Relaxed structures from a DFT study of interstitial H in amorphous In-Ga-Zn oxide (In:Ga:Zn = 3:1:2)

They can include metastable forms and reference structures, such as a clean host or a free molecule. Learned potentials proposed many of the starting structures, and made any amorphous part.

A periodic cell (Ga12HIn36O96Zn24, charge -1), relaxed in r2SCAN:
169
Lattice="12.8635 0 0 0 12.8635 0 0 0 12.8635" pbc="T T T"
O 10.073 9.738 0.214
Ga 11.965 9.91 0.169
In 3.702 12.241 0.2
O 6.478 1.393 0.307
Zn 3.091 5.771 0.266
O 11.987 7.953 0.338
Zn 4.153 8.767 0.297
O 6.104 8.791 0.329
In 12.772 4.579 0.444
O 10.939 3.297 0.524
O 1.403 3.226 0.706
O 4.393 4.104 0.751
O 1.239 6.336 0.8
O 3.024 10.303 0.859
O 3.511 1.265 1.005
Zn 8.355 1.33 1.14
In 6.344 6.781 1.232
In 6.931 10.611 1.183
O 7.923 3.419 1.333
O 4.207 7.045 1.263
In 9.598 4.741 1.367
O 8.494 12.03 1.365
O 8.534 6.797 1.492
O 0.1 0.602 1.621
O 5.3 11.862 1.586
O 0.004 10.394 1.744
Zn 11.576 1.997 1.781
Zn 1.809 1.773 1.886
O 11.547 5.448 2.046
In 5.468 1.005 2.12
In 12.647 7.298 2.233
Ga 1.768 10.129 2.186
O 9.921 1.106 2.559
Ga 4.432 4.255 2.557
O 7.762 9.415 2.662
O 6.053 5.289 2.865
Ga 8.867 7.955 2.936
O 10.686 8.149 2.892
O 1.761 8.456 2.975
Ga 9.237 12.243 2.987
In 3.437 7.176 3.215
O 4.895 2.654 3.291
O 3.005 5.134 3.251
In 12.629 12.16 3.3
O 7.211 1.385 3.373
In 7.339 3.5 3.378
O 1.781 11.541 3.409
O 12.041 2.89 3.492
O 9.447 4.038 3.506
O 2.018 2.004 3.736
O 10.745 11.45 3.66
O 5.17 7.775 4.089
Zn 10.967 9.551 4.138
In 11.406 4.956 4.217
O 0.145 6.59 4.166
O 8.034 11.811 4.326
In 10.265 2.132 4.424
O 8.038 7.313 4.414
Zn 7.468 9.925 4.509
Zn 3.674 1.847 4.608
Zn 1.683 5.317 4.642
Ga 0.56 2.293 4.759
O 12.457 0.636 4.953
In 6.401 6.163 4.966
Ga 2.632 11.552 5.029
O 4.056 12.709 4.975
Zn 7.426 0.58 5.155
In 1.15 8.279 5.22
O 12.58 9.749 5.189
O 6.698 4.073 5.266
O 9.363 9.645 5.311
O 0.391 4.174 5.372
O 2.734 6.865 5.399
O 2.814 9.763 5.526
O 10.403 6.19 5.639
O 9.334 0.866 5.768
Zn 9.575 11.636 5.764
In 4.511 8.582 5.94
O 6.258 9.683 5.965
O 10.654 3.43 6.062
In 9.014 7.826 6.246
O 4.207 2.34 6.376
O 1.223 2.017 6.606
O 5.243 6.689 6.71
O 1.821 11.973 6.671
O 7.882 6.1 6.801
Zn 11.765 6.729 6.814
O 6.563 0.8 6.932
In 4.453 0.206 7
In 6.256 3.032 6.95
Zn 11.859 9.842 6.986
In 0.044 0.177 7.115
O 0.603 7.412 7.127
O 11.183 11.669 7.158
In 12.487 3.535 7.268
In 9.484 4.84 7.27
Zn 3.308 6.361 7.293
Zn 9.85 1.768 7.507
O 10.671 8.366 7.533
O 8.425 11.464 7.463
O 8.369 3.098 7.801
In 2.751 2.839 7.893
O 3.361 8.43 7.877
In 6.774 10.194 7.866
In 2.422 10.357 7.886
O 4.511 11.146 7.877
O 11.744 1.692 8.017
O 11.512 5.211 8.039
O 7.828 8.439 8.282
O 3.287 4.823 8.423
In 6.594 6.63 8.377
Ga 7.501 0.188 8.531
H 5.455 3.228 8.484
O 0.389 9.819 8.508
Ga 9.941 11.71 8.558
O 3.546 1 8.736
O 0.966 3.57 8.911
Ga 0.282 7.989 8.857
O 9.296 0.515 9.006
O 9.341 6.091 9.322
O 6.608 11.629 9.343
In 9.737 8.319 9.449
O 0.346 12.639 9.356
Zn 7.596 3.09 9.62
O 6.773 4.882 9.554
O 5.077 6.734 9.796
O 1.618 7.146 9.816
O 6.791 1.315 9.878
Zn 1.711 5.09 9.917
O 10.35 10.524 9.896
Ga 4.786 11.228 9.854
In 12.819 1.981 9.969
O 11.733 7.572 10.027
In 3.649 8.117 9.967
O 2.843 10.92 9.951
Zn 2.181 0.019 10.145
Zn 4.845 1.457 10.107
O 11.065 3.327 10.105
Zn 4.702 4.862 10.146
Zn 12.406 10.928 10.09
In 11.198 5.408 10.175
O 5.281 9.496 10.281
O 1.998 1.847 10.806
In 8.11 5.69 11.034
O 4.9 3.069 11.122
O 8.445 8.02 11.182
O 4.754 12.544 11.233
Zn 6.888 9.233 11.325
O 8.271 3.498 11.397
O 2.997 4.991 11.374
O 0.071 5.353 11.354
O 0.224 9.6 11.488
Zn 6.906 0.169 11.599
In 10.103 2.371 11.615
Zn 2.015 10.277 11.69
O 12.071 1.411 11.805
In 0.696 7.412 11.794
O 2.778 8.408 11.841
O 7.445 11.07 11.97
O 8.977 0.726 12.129
In 3.035 2.958 12.241
O 9.969 5.737 12.208
In 9.513 11.568 12.238
O 1.71 12.216 12.188
O 11.647 11.653 12.299
O 6.591 5.591 12.452
In 6.393 3.482 12.629
Ga 0.064 0.069 12.661
In 9.837 7.726 12.835

A periodic cell (Ga12HIn36O96Zn24, charge -1), relaxed in HSE06:
169
Lattice="12.8635 0 0 0 12.8635 0 0 0 12.8635" pbc="T T T"
O 10.065 9.731 0.224
Ga 11.956 9.912 0.18
In 3.692 12.248 0.197
O 6.48 1.422 0.312
Zn 3.074 5.767 0.275
O 11.975 7.953 0.33
Zn 4.144 8.765 0.296
O 6.103 8.796 0.345
In 12.771 4.585 0.429
O 10.946 3.3 0.527
O 1.409 3.252 0.694
O 4.398 4.1 0.748
O 1.217 6.347 0.781
O 3.03 10.314 0.864
O 3.505 1.265 0.992
Zn 8.346 1.364 1.17
In 6.337 6.776 1.214
In 6.903 10.617 1.205
O 7.921 3.452 1.335
O 4.21 7.044 1.266
In 9.604 4.749 1.362
O 8.468 12.033 1.409
O 8.517 6.812 1.489
O 0.103 0.613 1.625
O 5.296 11.891 1.579
O 0.017 10.376 1.747
Zn 11.571 2 1.796
Zn 1.812 1.8 1.882
O 11.549 5.437 2.04
In 5.46 1.029 2.1
In 12.633 7.291 2.217
Ga 1.777 10.119 2.192
O 9.912 1.117 2.572
Ga 4.434 4.257 2.551
O 7.74 9.423 2.672
O 6.048 5.295 2.86
Ga 8.849 7.966 2.93
O 10.67 8.142 2.884
O 1.785 8.448 2.976
Ga 9.25 12.256 3.008
O 3.012 5.144 3.238
In 3.446 7.173 3.22
O 4.874 2.65 3.278
In 12.646 12.165 3.288
O 7.198 1.416 3.37
In 7.334 3.524 3.372
O 1.777 11.522 3.423
O 12.018 2.885 3.516
O 9.44 4.046 3.504
O 10.766 11.453 3.636
O 2.013 2.052 3.733
O 0.151 6.583 4.134
O 5.159 7.769 4.109
Zn 10.971 9.552 4.121
In 11.425 4.958 4.204
O 8.05 11.818 4.338
In 10.229 2.17 4.42
O 8.035 7.307 4.411
Zn 7.469 9.935 4.524
Zn 3.664 1.839 4.61
Zn 1.681 5.309 4.628
Ga 0.554 2.286 4.762
O 12.508 0.611 4.948
In 6.4 6.173 4.965
Ga 2.616 11.536 5.048
O 4.023 12.71 5.008
Zn 7.436 0.588 5.149
In 1.159 8.254 5.218
O 12.575 9.691 5.19
O 6.691 4.088 5.258
O 9.363 9.63 5.301
O 0.378 4.172 5.374
O 2.735 6.847 5.402
O 2.816 9.748 5.53
O 10.416 6.162 5.622
O 9.342 0.876 5.747
Zn 9.585 11.632 5.764
In 4.51 8.586 5.947
O 6.238 9.701 5.974
O 10.645 3.407 6.082
In 9.04 7.802 6.218
O 4.212 2.341 6.379
O 1.221 2.021 6.606
O 5.266 6.704 6.707
O 1.79 11.94 6.678
O 7.908 6.106 6.809
Zn 11.756 6.707 6.829
O 6.563 0.804 6.932
In 6.257 3.03 6.931
In 4.461 0.215 7.011
Zn 11.861 9.827 6.982
In 0.045 0.174 7.111
O 0.601 7.384 7.115
O 11.189 11.663 7.143
In 12.486 3.522 7.268
In 9.483 4.825 7.257
Zn 3.342 6.359 7.301
Zn 9.854 1.766 7.498
O 10.663 8.339 7.514
O 8.429 11.462 7.453
O 8.364 3.102 7.795
In 2.746 2.834 7.883
O 3.37 8.445 7.887
In 6.804 10.189 7.854
In 2.433 10.36 7.896
O 4.497 11.169 7.891
O 11.757 1.685 8.02
O 11.494 5.179 8.034
O 7.824 8.436 8.291
O 3.281 4.802 8.409
In 6.609 6.635 8.373
Ga 7.499 0.181 8.531
H 5.493 3.262 8.473
O 0.413 9.79 8.486
Ga 9.945 11.699 8.543
O 3.552 1.022 8.73
Ga 0.308 7.967 8.838
O 0.963 3.558 8.907
O 9.294 0.498 8.985
O 9.36 6.092 9.344
O 6.611 11.608 9.326
In 9.75 8.306 9.435
O 0.345 12.631 9.351
Zn 7.579 3.098 9.613
O 6.788 4.912 9.565
O 5.049 6.732 9.736
O 1.627 7.141 9.821
O 10.396 10.476 9.816
O 6.793 1.302 9.879
Zn 1.718 5.083 9.913
Ga 4.788 11.219 9.856
In 12.82 1.974 9.97
O 11.751 7.557 9.996
In 3.654 8.124 9.973
O 2.84 10.92 9.954
Zn 12.414 10.888 10.035
Zn 2.173 0.016 10.149
Zn 4.846 1.452 10.117
O 11.079 3.325 10.13
Zn 4.7 4.866 10.137
In 11.205 5.4 10.162
O 5.269 9.5 10.325
O 1.994 1.843 10.818
In 8.127 5.685 11.039
O 4.906 3.074 11.121
O 8.462 8.027 11.175
O 4.748 12.537 11.235
Zn 6.903 9.252 11.345
O 8.274 3.496 11.391
O 2.995 4.982 11.377
O 0.055 5.365 11.354
O 0.205 9.615 11.493
Zn 6.915 0.182 11.614
In 10.111 2.378 11.627
Zn 2.003 10.277 11.691
O 12.067 1.396 11.79
In 0.677 7.42 11.78
O 2.768 8.411 11.833
O 7.457 11.088 12.007
O 8.99 0.747 12.173
In 3.036 2.964 12.231
O 9.958 5.744 12.231
O 1.7 12.213 12.2
O 6.601 5.595 12.443
In 9.499 11.6 12.368
O 11.611 11.667 12.385
In 6.397 3.496 12.619
Ga 0.054 0.067 12.666
In 9.824 7.731 12.834

A periodic cell (Ga12HIn36O96Zn24, charge +1), relaxed in r2SCAN:
169
Lattice="12.8635 0 0 0 12.8635 0 0 0 12.8635" pbc="T T T"
In 9.899 7.781 0.026
Ga 12.004 9.94 0.11
Zn 3.15 5.796 0.207
O 10.133 9.803 0.191
In 3.722 12.237 0.205
O 6.458 1.422 0.283
O 12.042 7.987 0.342
Zn 4.172 8.789 0.289
O 6.116 8.835 0.319
In 12.753 4.655 0.437
O 1.206 3.07 0.533
O 10.912 3.31 0.496
O 4.323 4.089 0.743
O 1.276 6.322 0.784
O 3.036 10.296 0.849
O 3.477 1.288 0.97
Zn 8.324 1.326 1.179
O 4.206 7.068 1.249
In 6.936 10.653 1.178
O 7.937 3.444 1.254
In 6.342 6.854 1.279
O 8.519 12.049 1.336
In 9.603 4.777 1.399
O 8.535 6.828 1.477
O 0.063 10.561 1.617
O 5.302 11.896 1.597
O 0.119 0.604 1.681
Zn 11.57 2.012 1.765
Zn 1.819 1.819 1.914
O 11.553 5.482 2.023
In 5.439 1.045 2.107
In 12.667 7.321 2.241
Ga 1.776 10.165 2.174
O 9.946 1.1 2.55
Ga 4.423 4.267 2.556
O 7.753 9.435 2.644
O 6.052 5.287 2.816
O 10.686 8.188 2.831
Ga 8.867 7.986 2.934
O 1.708 8.486 2.952
Ga 9.258 12.232 2.968
O 2.989 5.151 3.222
In 3.391 7.2 3.18
O 7.223 1.408 3.308
O 4.881 2.67 3.307
In 7.371 3.516 3.33
In 12.639 12.168 3.345
O 12.089 2.924 3.45
O 9.467 4.036 3.47
O 1.78 11.531 3.452
O 10.759 11.447 3.659
O 2.063 2.088 3.754
O 5.143 7.774 4.044
Zn 10.958 9.546 4.137
In 11.426 4.954 4.203
O 0.15 6.578 4.155
O 8.027 11.838 4.296
In 10.342 2.079 4.406
O 8.025 7.317 4.386
Zn 7.443 9.958 4.488
Zn 1.692 5.313 4.627
Zn 3.699 1.92 4.697
Ga 0.583 2.324 4.762
In 6.377 6.17 4.907
O 12.425 0.696 4.953
O 3.995 12.777 5.042
Zn 7.443 0.623 5.119
Ga 2.613 11.556 5.088
O 6.74 4.098 5.207
In 1.118 8.265 5.243
O 12.562 9.74 5.192
O 9.343 9.654 5.275
O 0.42 4.179 5.395
O 2.719 6.882 5.377
O 10.405 6.213 5.595
O 2.804 9.752 5.583
O 9.34 0.866 5.754
Zn 9.546 11.631 5.757
In 4.515 8.565 5.923
O 6.257 9.668 5.947
O 10.707 3.455 5.953
In 8.98 7.85 6.227
O 4.274 2.45 6.495
O 1.233 1.998 6.62
O 7.89 6.084 6.727
O 5.23 6.665 6.676
O 1.754 11.924 6.708
O 6.572 0.864 6.926
In 6.276 3.106 6.922
Zn 11.699 6.736 6.86
In 4.5 0.205 7.034
Zn 11.848 9.845 6.994
In 0.019 0.182 7.111
In 9.447 4.777 7.065
O 0.563 7.376 7.148
Zn 3.275 6.334 7.231
O 11.164 11.672 7.159
In 12.451 3.573 7.253
Zn 9.823 1.703 7.51
O 10.624 8.377 7.523
O 8.394 11.455 7.451
O 8.4 3.068 7.747
O 3.408 8.356 7.922
In 6.748 10.158 7.867
In 2.431 10.293 7.894
O 4.51 11.115 7.852
O 11.71 1.724 7.991
In 2.684 2.816 7.954
O 11.336 5.184 8.055
O 7.8 8.394 8.249
In 6.621 6.462 8.299
O 3.189 4.838 8.412
Ga 7.486 0.181 8.52
O 0.373 9.808 8.518
Ga 9.91 11.685 8.548
O 6.135 4.286 8.647
O 3.573 0.998 8.733
O 0.875 3.596 8.907
Ga 0.255 7.98 8.878
O 9.278 0.489 9.021
O 6.585 11.627 9.326
O 9.059 6.037 9.384
In 9.671 8.34 9.434
O 0.287 12.688 9.383
Zn 7.519 3.136 9.52
O 6.767 1.336 9.84
O 1.607 7.142 9.823
Ga 4.775 11.196 9.832
In 12.769 1.954 9.927
Zn 1.6 5.103 9.926
O 5.358 6.559 9.936
O 10.315 10.519 9.902
O 2.842 10.962 9.921
Zn 4.564 4.734 9.969
O 11.64 7.54 9.978
In 3.803 7.933 9.962
Zn 2.16 0.02 10.13
Zn 12.384 10.939 10.083
Zn 4.828 1.408 10.156
O 11.078 3.289 10.217
In 11.082 5.413 10.177
O 5.312 9.45 10.209
O 2.007 1.892 10.686
O 4.871 3.068 11.095
In 8.053 5.886 11.192
O 8.473 8.095 11.244
O 4.774 12.508 11.237
O 8.095 3.675 11.252
O 2.953 4.985 11.335
O 12.86 5.391 11.338
Zn 6.889 9.288 11.323
O 0.263 9.591 11.455
Zn 6.877 0.183 11.587
In 9.891 2.542 11.643
Zn 2.076 10.236 11.622
In 0.744 7.413 11.799
O 2.865 8.377 11.779
O 12.406 1.497 12.005
O 7.456 11.117 11.953
O 9.004 0.793 12.14
In 3.001 2.954 12.203
O 9.958 5.775 12.219
In 9.52 11.604 12.195
O 11.678 11.71 12.161
O 1.768 12.191 12.162
H 0.152 2.166 12.434
O 6.51 5.633 12.484
In 6.32 3.515 12.63
Ga 0.154 12.773 12.802

A periodic cell (Ga12HIn36O96Zn24, charge +1), relaxed in HSE06:
169
Lattice="12.8635 0 0 0 12.8635 0 0 0 12.8635" pbc="T T T"
In 9.89 7.792 0.047
Ga 12.002 9.942 0.113
Zn 3.134 5.793 0.213
O 10.134 9.805 0.201
In 3.717 12.24 0.202
O 6.467 1.451 0.281
O 12.034 7.99 0.344
Zn 4.164 8.79 0.297
O 6.116 8.841 0.334
In 12.749 4.655 0.422
O 1.211 3.088 0.528
O 10.911 3.314 0.499
O 4.334 4.09 0.738
O 1.255 6.327 0.762
O 3.05 10.308 0.87
O 3.477 1.287 0.955
Zn 8.321 1.357 1.206
In 6.917 10.657 1.198
O 7.932 3.48 1.256
In 6.335 6.843 1.25
O 4.21 7.066 1.253
In 9.612 4.784 1.404
O 8.502 12.051 1.374
O 8.512 6.844 1.481
O 0.075 10.559 1.609
O 5.309 11.928 1.581
O 0.12 0.604 1.678
Zn 11.572 2.014 1.768
Zn 1.823 1.831 1.906
O 11.562 5.468 2.021
In 5.439 1.071 2.081
In 12.657 7.309 2.23
Ga 1.776 10.158 2.179
Ga 4.429 4.273 2.547
O 9.946 1.101 2.562
O 7.732 9.448 2.66
O 6.049 5.297 2.812
O 10.662 8.177 2.821
Ga 8.841 7.995 2.94
O 1.715 8.475 2.945
Ga 9.27 12.238 2.987
O 3 5.163 3.209
In 3.392 7.202 3.183
O 7.215 1.441 3.301
O 4.862 2.667 3.288
In 7.374 3.542 3.327
In 12.646 12.18 3.336
O 12.079 2.921 3.459
O 9.466 4.037 3.466
O 1.762 11.509 3.472
O 10.778 11.443 3.638
O 2.054 2.102 3.75
O 0.149 6.569 4.132
O 5.122 7.774 4.065
Zn 10.955 9.539 4.125
In 11.439 4.949 4.198
O 8.041 11.848 4.309
In 10.335 2.095 4.399
O 8.014 7.315 4.396
Zn 7.44 9.971 4.51
Zn 1.688 5.306 4.609
Zn 3.694 1.908 4.689
Ga 0.579 2.319 4.762
O 12.444 0.687 4.947
In 6.366 6.184 4.902
Zn 7.455 0.638 5.114
Ga 2.594 11.543 5.106
O 3.964 12.773 5.074
O 6.73 4.118 5.199
In 1.116 8.239 5.247
O 12.549 9.679 5.199
O 9.337 9.638 5.271
O 0.417 4.171 5.396
O 2.71 6.869 5.376
O 10.412 6.19 5.583
O 2.799 9.741 5.593
O 9.35 0.876 5.737
Zn 9.553 11.626 5.759
O 10.713 3.442 5.949
In 4.509 8.574 5.93
O 6.234 9.686 5.964
In 8.995 7.831 6.216
O 4.283 2.458 6.484
O 1.229 1.995 6.617
O 5.24 6.681 6.669
O 1.715 11.896 6.711
O 7.912 6.084 6.751
O 6.57 0.876 6.927
In 6.273 3.121 6.911
Zn 11.684 6.717 6.881
In 4.509 0.216 7.04
In 9.45 4.758 7.031
Zn 11.85 9.831 6.999
In 0.012 0.182 7.109
O 0.558 7.351 7.144
O 11.167 11.666 7.147
In 12.455 3.558 7.25
Zn 3.285 6.34 7.234
O 8.394 11.452 7.442
Zn 9.825 1.699 7.505
O 10.613 8.354 7.511
O 8.399 3.071 7.732
In 2.685 2.817 7.928
O 3.412 8.368 7.933
In 6.775 10.151 7.865
In 2.435 10.3 7.899
O 4.491 11.14 7.861
O 11.717 1.721 7.992
O 11.32 5.148 8.046
In 6.614 6.468 8.289
O 7.798 8.387 8.259
O 3.187 4.822 8.395
Ga 7.482 0.177 8.517
O 0.392 9.786 8.507
Ga 9.909 11.673 8.535
O 6.144 4.291 8.63
O 3.579 1.028 8.719
O 0.879 3.58 8.9
Ga 0.278 7.964 8.867
O 9.274 0.473 9.001
O 6.585 11.615 9.307
O 9.097 6.049 9.425
In 9.684 8.323 9.43
O 0.281 12.69 9.385
Zn 7.513 3.133 9.512
O 6.771 1.325 9.844
O 1.613 7.137 9.834
O 10.353 10.471 9.828
Ga 4.775 11.194 9.828
In 12.779 1.95 9.928
Zn 1.605 5.094 9.926
O 5.33 6.565 9.895
O 11.657 7.521 9.949
O 2.84 10.961 9.921
Zn 4.557 4.737 9.957
In 3.809 7.954 9.967
Zn 2.152 0.014 10.136
Zn 12.376 10.913 10.056
Zn 4.827 1.41 10.158
O 11.094 3.283 10.241
In 11.091 5.403 10.159
O 5.31 9.459 10.238
O 2.011 1.88 10.704
O 4.877 3.075 11.094
O 8.106 3.678 11.244
In 8.093 5.888 11.212
O 4.768 12.505 11.235
O 2.947 4.969 11.34
O 12.845 5.397 11.336
O 8.493 8.1 11.251
Zn 6.904 9.302 11.342
O 0.251 9.59 11.459
Zn 6.874 0.187 11.598
Zn 2.067 10.231 11.618
In 9.893 2.56 11.655
In 0.723 7.414 11.788
O 2.864 8.383 11.775
O 12.429 1.497 12.006
O 7.474 11.135 11.984
O 9.03 0.818 12.184
In 3.005 2.957 12.196
O 11.656 11.715 12.19
O 1.765 12.176 12.174
O 9.961 5.786 12.259
In 9.515 11.639 12.309
H 0.175 2.159 12.432
O 6.521 5.64 12.457
In 6.325 3.53 12.617
Ga 0.152 12.768 12.799

A periodic cell (Ga12HIn36O96Zn24, charge +1), relaxed in r2SCAN:
169
Lattice="12.8635 0 0 0 12.8635 0 0 0 12.8635" pbc="T T T"
In 9.902 7.788 0.048
Ga 12.011 9.951 0.138
Zn 3.132 5.802 0.2
O 10.133 9.802 0.223
In 3.705 12.244 0.185
O 6.458 1.415 0.287
O 12.051 7.985 0.346
Zn 4.165 8.787 0.285
O 6.109 8.827 0.32
In 12.646 4.717 0.415
O 1.127 3.042 0.496
O 10.899 3.346 0.537
O 4.315 4.088 0.738
O 1.251 6.287 0.779
O 3.018 10.3 0.828
O 3.471 1.3 0.957
Zn 8.336 1.339 1.166
O 4.2 7.061 1.242
In 6.922 10.648 1.181
O 7.92 3.438 1.288
In 6.335 6.839 1.264
In 9.57 4.783 1.428
O 8.494 12.055 1.351
O 8.521 6.826 1.487
O 0.123 0.598 1.639
O 5.278 11.893 1.589
O 0.032 10.477 1.702
Zn 11.572 2.006 1.759
Zn 1.829 1.674 1.933
In 5.462 1.028 2.117
O 11.523 5.512 2.054
Ga 1.783 10.163 2.179
In 12.663 7.346 2.255
O 9.943 1.104 2.541
Ga 4.421 4.263 2.551
O 7.74 9.44 2.653
O 6.042 5.289 2.818
O 10.671 8.197 2.828
Ga 8.854 7.991 2.941
O 1.739 8.481 2.954
Ga 9.24 12.243 2.979
O 2.988 5.149 3.217
In 3.413 7.193 3.188
O 7.224 1.397 3.335
O 4.89 2.664 3.293
In 12.632 12.15 3.315
O 12.084 2.922 3.447
In 7.348 3.506 3.354
O 1.799 11.556 3.433
O 9.449 4.031 3.496
O 2.074 2.137 3.73
O 10.744 11.461 3.67
O 5.156 7.782 4.054
Zn 10.958 9.555 4.131
In 11.431 4.955 4.211
O 0.157 6.593 4.161
O 8.024 11.838 4.314
In 10.327 2.094 4.399
O 8.026 7.321 4.399
Zn 7.447 9.959 4.501
Zn 1.694 5.32 4.628
Zn 3.705 1.932 4.693
Ga 0.586 2.324 4.747
O 12.462 0.679 4.931
In 6.381 6.175 4.918
O 3.997 12.794 5.041
Zn 7.447 0.618 5.147
Ga 2.618 11.566 5.079
O 6.713 4.103 5.221
In 1.139 8.278 5.237
O 12.57 9.744 5.182
O 9.349 9.653 5.282
O 0.42 4.183 5.39
O 2.734 6.882 5.377
O 10.41 6.215 5.591
O 2.816 9.764 5.572
O 9.354 0.869 5.756
Zn 9.566 11.634 5.755
In 4.523 8.575 5.93
O 10.719 3.45 5.962
O 6.259 9.684 5.962
In 8.992 7.848 6.234
O 4.295 2.454 6.491
O 1.251 2.005 6.597
O 7.905 6.079 6.739
O 5.244 6.678 6.689
O 1.775 11.933 6.707
Zn 11.724 6.744 6.831
O 6.578 0.867 6.943
In 4.5 0.215 7.038
In 6.3 3.111 6.951
Zn 11.861 9.844 6.988
In 0.037 0.183 7.107
In 9.471 4.781 7.079
O 0.585 7.383 7.135
Zn 3.289 6.344 7.233
O 11.181 11.672 7.154
In 12.47 3.563 7.26
Zn 9.851 1.706 7.514
O 10.643 8.373 7.522
O 8.409 11.461 7.454
O 8.422 3.067 7.752
In 2.701 2.831 7.923
O 3.412 8.372 7.92
In 6.769 10.16 7.878
In 2.439 10.308 7.903
O 4.512 11.134 7.865
O 11.737 1.714 7.994
O 11.378 5.201 8.033
In 6.637 6.467 8.313
O 7.818 8.395 8.257
O 3.208 4.842 8.409
Ga 7.508 0.179 8.526
O 0.388 9.805 8.516
Ga 9.931 11.685 8.548
O 3.568 1.022 8.741
O 6.179 4.289 8.678
O 0.907 3.569 8.916
Ga 0.273 7.975 8.865
O 9.302 0.488 9.024
O 6.601 11.628 9.335
O 9.086 6.039 9.382
In 9.693 8.345 9.439
O 0.314 12.677 9.382
Zn 7.589 3.132 9.549
O 6.793 1.338 9.843
O 1.619 7.131 9.817
Ga 4.788 11.197 9.841
Zn 1.621 5.092 9.925
O 5.348 6.568 9.929
O 10.336 10.506 9.889
O 2.854 10.957 9.94
In 12.777 1.959 9.964
Zn 4.589 4.739 9.966
O 11.666 7.544 9.979
In 3.802 7.945 9.961
Zn 2.172 0.022 10.137
Zn 4.858 1.41 10.136
O 11.047 3.319 10.139
Zn 12.396 10.931 10.082
In 11.097 5.418 10.15
O 5.322 9.45 10.215
O 2.015 1.87 10.774
O 4.923 3.071 11.082
In 8.112 5.851 11.206
O 8.488 8.081 11.249
O 4.781 12.519 11.235
O 8.175 3.645 11.285
O 2.962 4.957 11.341
O 0.007 5.385 11.319
Zn 6.902 9.271 11.327
O 0.261 9.594 11.47
Zn 6.899 0.181 11.586
In 10.045 2.456 11.646
Zn 2.066 10.248 11.637
In 0.736 7.421 11.786
O 2.856 8.368 11.781
O 12.252 1.557 11.953
O 7.458 11.106 11.962
O 8.998 0.786 12.143
In 3.084 2.941 12.198
O 10.002 5.788 12.249
In 9.519 11.602 12.228
O 11.668 11.69 12.191
O 1.733 12.209 12.17
O 6.536 5.618 12.47
In 6.373 3.501 12.615
Ga 0.094 0.032 12.675
H 0.564 2.469 12.748
